Relaxed structures from a DFT study of these cases:
- Ru in place of one Ti atom 1.0 Å below the Si-terminated C54-TiSi2(111) surface; axes a < b < c
- Ru in place of one Ti atom 1.8 Å below the Si-terminated C54-TiSi2(111) surface; axes a < b < c
- Ru in place of one Ti atom 4.7 Å below the Si-terminated C54-TiSi2(111) surface; axes a < b < c

They can include metastable forms, forms that only their symmetry keeps from distorting, and reference structures, such as a clean host or a free molecule. Many lattices were held, and may come from another functional. Learned potentials proposed many of the starting structures, and made any amorphous part.

A slab (1 Ru, 36 Si and 17 Ti atoms), relaxed in rev-vdW-DF2 with the first 15 atoms held:
54
Lattice="7.6399 0 0 -3.5942 8.9087 0 0 0 24.4" pbc="T T F"
Si 1.923 2.756 5.5
Si -1.822 5.725 5.5
Si 2.073 8.695 5.5
Si 4.988 2.775 6.434
Si 1.243 5.744 6.434
Si -2.502 8.714 6.434
Ti 3.425 0.784 6.756
Ti -0.319 3.754 6.756
Ti 3.576 6.724 6.756
Ti 6.49 0.804 7.689
Ti 2.746 3.773 7.689
Ti -0.999 6.743 7.689
Si 1.183 1.783 8.011
Si 5.079 4.752 8.011
Si 1.334 7.722 8.011
Si 4.26 1.831 8.928
Si 0.52 4.802 8.923
Si 4.409 7.77 8.93
Si -1.097 2.862 9.209
Si 2.795 5.828 9.21
Si -0.952 8.8 9.215
Si 1.954 2.858 10.133
Si -1.797 5.826 10.144
Si 2.1 8.793 10.132
Ti 0.394 0.874 10.507
Ti 4.285 3.837 10.507
Ti 0.537 6.802 10.518
Ti 3.444 0.896 11.427
Ti -0.306 3.896 11.417
Ti 3.589 6.824 11.422
Si 5.793 1.833 11.699
Si 2.04 4.809 11.721
Si -1.723 7.791 11.722
Si 1.256 1.966 12.654
Si 5.127 4.889 12.706
Si 1.39 7.854 12.715
Si 7.245 0.002 12.894
Si 3.517 2.916 12.997
Si -0.235 5.909 13.024
Si -1.04 2.977 13.691
Si 2.846 5.94 13.744
Si -0.917 8.885 13.763
Ti 5.015 0.991 14.304
Ti 1.284 3.975 14.363
Ti -2.453 6.873 14.389
Ru 0.498 0.986 14.885
Ti 4.396 3.908 15.159
Ti 0.631 7.003 15.167
Si 2.725 2.058 15.481
Si -0.895 5.021 15.539
Si 2.987 8.131 15.499
Si -1.006 2.622 16.017
Si 2.895 5.803 16.1
Si -1.119 8.689 16.142

A slab (1 Ru, 36 Si and 17 Ti atoms), relaxed in rev-vdW-DF2 with the first 15 atoms held:
54
Lattice="7.6399 0 0 -3.5942 8.9087 0 0 0 24.4" pbc="T T F"
Si 1.923 2.756 5.5
Si -1.822 5.725 5.5
Si 2.073 8.695 5.5
Si 4.988 2.775 6.434
Si 1.243 5.744 6.434
Si -2.502 8.714 6.434
Ti 3.425 0.784 6.756
Ti -0.319 3.754 6.756
Ti 3.576 6.724 6.756
Ti 6.49 0.804 7.689
Ti 2.746 3.773 7.689
Ti -0.999 6.743 7.689
Si 1.183 1.783 8.011
Si 5.079 4.752 8.011
Si 1.334 7.722 8.011
Si 4.256 1.828 8.923
Si 0.511 4.8 8.924
Si 4.408 7.77 8.93
Si -1.099 2.865 9.209
Si 2.786 5.83 9.217
Si -0.957 8.794 9.202
Si 1.943 2.856 10.134
Si -1.8 5.824 10.15
Si 2.1 8.795 10.147
Ti 0.4 0.866 10.507
Ti 4.279 3.828 10.511
Ti 0.532 6.803 10.5
Ti 3.424 0.916 11.387
Ti -0.31 3.862 11.442
Ti 3.59 6.859 11.43
Si 5.786 1.848 11.683
Si 2.037 4.809 11.72
Si -1.689 7.791 11.742
Si 1.246 1.915 12.721
Si 5.149 4.867 12.722
Si 1.404 7.819 12.687
Si 3.536 2.946 12.976
Si -0.237 5.907 13
Si 3.691 8.887 12.993
Si 2.804 5.953 13.72
Si 2.733 0.013 13.806
Si -1.079 2.953 13.786
Ru 5.033 0.961 13.985
Ti -2.493 6.918 14.335
Ti 1.307 3.946 14.385
Ti 0.552 1.038 15.148
Ti 4.417 4.01 15.139
Ti 0.648 7.005 15.134
Si 2.986 1.967 15.471
Si -0.947 5.126 15.489
Si 2.852 8.248 15.519
Si 2.817 5.808 16.049
Si -1.02 2.809 16.18
Si -1.15 8.522 16.176

A slab (1 Ru, 36 Si and 17 Ti atoms), relaxed in rev-vdW-DF2 with the first 15 atoms held:
54
Lattice="7.6399 0 0 -3.5942 8.9087 0 0 0 24.4" pbc="T T F"
Si 1.923 2.756 5.5
Si -1.822 5.725 5.5
Si 2.073 8.695 5.5
Si 4.988 2.775 6.434
Si 1.243 5.744 6.434
Si -2.502 8.714 6.434
Ti 3.425 0.784 6.756
Ti -0.319 3.754 6.756
Ti 3.576 6.724 6.756
Ti 6.49 0.804 7.689
Ti 2.746 3.773 7.689
Ti -0.999 6.743 7.689
Si 1.183 1.783 8.011
Si 5.079 4.752 8.011
Si 1.334 7.722 8.011
Si 4.272 1.864 8.886
Si 0.512 4.802 8.911
Si 4.425 7.768 8.927
Si -1.103 2.857 9.208
Si 2.789 5.831 9.202
Si -0.955 8.838 9.188
Si 1.947 2.857 10.133
Si -1.791 5.846 10.124
Si 2.104 8.771 10.116
Ti 0.348 0.876 10.474
Ti 4.281 3.853 10.485
Ti 0.55 6.792 10.502
Ru 3.434 0.91 11.366
Ti -0.302 3.873 11.398
Ti 3.605 6.857 11.395
Si 5.767 1.814 11.697
Si 2.062 4.799 11.716
Si -1.664 7.779 11.739
Si 1.21 1.915 12.665
Si 5.162 4.87 12.684
Si 1.431 7.819 12.7
Si 3.507 2.948 12.91
Si -0.229 5.923 12.95
Si 3.674 8.885 12.952
Si -1.058 2.977 13.704
Si 2.871 5.928 13.732
Si 2.764 0.013 13.755
Ti 5.085 0.966 14.347
Ti 1.321 3.92 14.305
Ti -2.417 6.949 14.274
Ti 0.529 1.007 15.088
Ti 4.419 3.982 15.081
Ti 0.666 6.991 15.101
Si 2.858 2.049 15.387
Si -0.918 5.114 15.49
Si 2.999 8.03 15.494
Si -1.038 2.766 16.053
Si 2.8 5.68 16.085
Si -1.004 8.615 16.134
